Relaxed structures: Ta3WSe8

Sheets with different numbers of (100) layers were taken from layered Ta3WSe8, stacked as in the bulk. Indices refer to the conventional cell of the ordered crystal (Cm). On the hexagonal axes of the simpler crystal in which Ta and W aren't told apart, (100) is of the type {0001}. Each sheet stands free in vacuum, and its atoms and in-plane lattice relaxed.

A sheet of Ta3WSe8 (Cm), 1 layer, relaxed in r2SCAN+D3(BJ):
12
Lattice="3.4179 0 0 0 11.8528 0 0 0 16.4433" pbc="T T F"
Se 0 1.964 6.538
Se 1.709 4.802 6.572
Se 0 7.79 6.571
Se 1.709 10.804 6.612
Ta 0 0.09 8.232
W 1.709 2.854 8.232
Ta 0 5.767 8.232
Ta 1.709 8.777 8.232
Se 0 1.964 9.926
Se 1.709 4.802 9.891
Se 0 7.79 9.893
Se 1.709 10.804 9.852

A sheet of Ta3WSe8 (Cm), 1 layer, relaxed in rVV10:
12
Lattice="3.4589 0 0 0 11.9985 0 0 0 16.4433" pbc="T T F"
Se 0 1.987 6.502
Se 1.729 4.862 6.533
Se 0 7.88 6.543
Se 1.729 10.94 6.576
Ta 0 0.089 8.232
W 1.729 2.889 8.232
Ta 0 5.83 8.232
Ta 1.729 8.898 8.232
Se 1.729 4.862 9.93
Se 0 7.88 9.92
Se 1.729 10.94 9.887
Se 0 1.987 9.962

A sheet of Ta3WSe8 (Cm), 2 layers, relaxed in r2SCAN+D3(BJ):
24
Lattice="3.4126 0 0 0 11.8392 0 0 0 22.93" pbc="T T F"
Se 0 1.96 6.555
Se 1.706 4.794 6.588
Se 0 7.775 6.59
Se 1.706 10.787 6.625
Ta 0 0.086 8.251
W 1.706 2.849 8.255
Ta 0 5.757 8.255
Ta 1.706 8.766 8.256
Se 0 1.956 9.941
Se 1.706 4.794 9.912
Se 0 7.778 9.911
Se 1.706 10.79 9.87
Se 1.706 0.983 12.998
Se 0 3.827 13.044
Se 1.706 6.799 13.047
Se 0 9.808 13.075
W 0 1.873 14.69
Ta 1.706 4.783 14.705
Ta 0 7.788 14.703
Ta 1.706 10.951 14.689
Se 0 9.818 16.317
Se 1.706 0.983 16.387
Se 0 3.812 16.367
Se 1.706 6.801 16.368

A sheet of Ta3WSe8 (Cm), 2 layers, relaxed in rVV10:
24
Lattice="3.4582 0 0 0 12.0009 0 0 0 22.93" pbc="T T F"
Se 0 1.985 6.494
Se 1.729 4.861 6.524
Se 0 7.878 6.535
Se 1.729 10.936 6.564
Ta 0 0.081 8.223
W 1.729 2.888 8.228
Ta 0 5.83 8.228
Ta 1.729 8.896 8.23
Se 0 1.98 9.948
Se 1.729 4.861 9.923
Se 0 7.881 9.915
Se 1.729 10.94 9.879
Se 1.729 0.993 12.99
Se 0 3.883 13.035
Se 1.729 6.891 13.046
Se 0 9.946 13.063
W 0 1.899 14.716
Ta 1.729 4.843 14.735
Ta 0 7.909 14.731
Ta 1.729 11.094 14.714
Se 1.729 0.993 16.445
Se 0 3.864 16.432
Se 1.729 6.893 16.423
Se 0 9.956 16.379
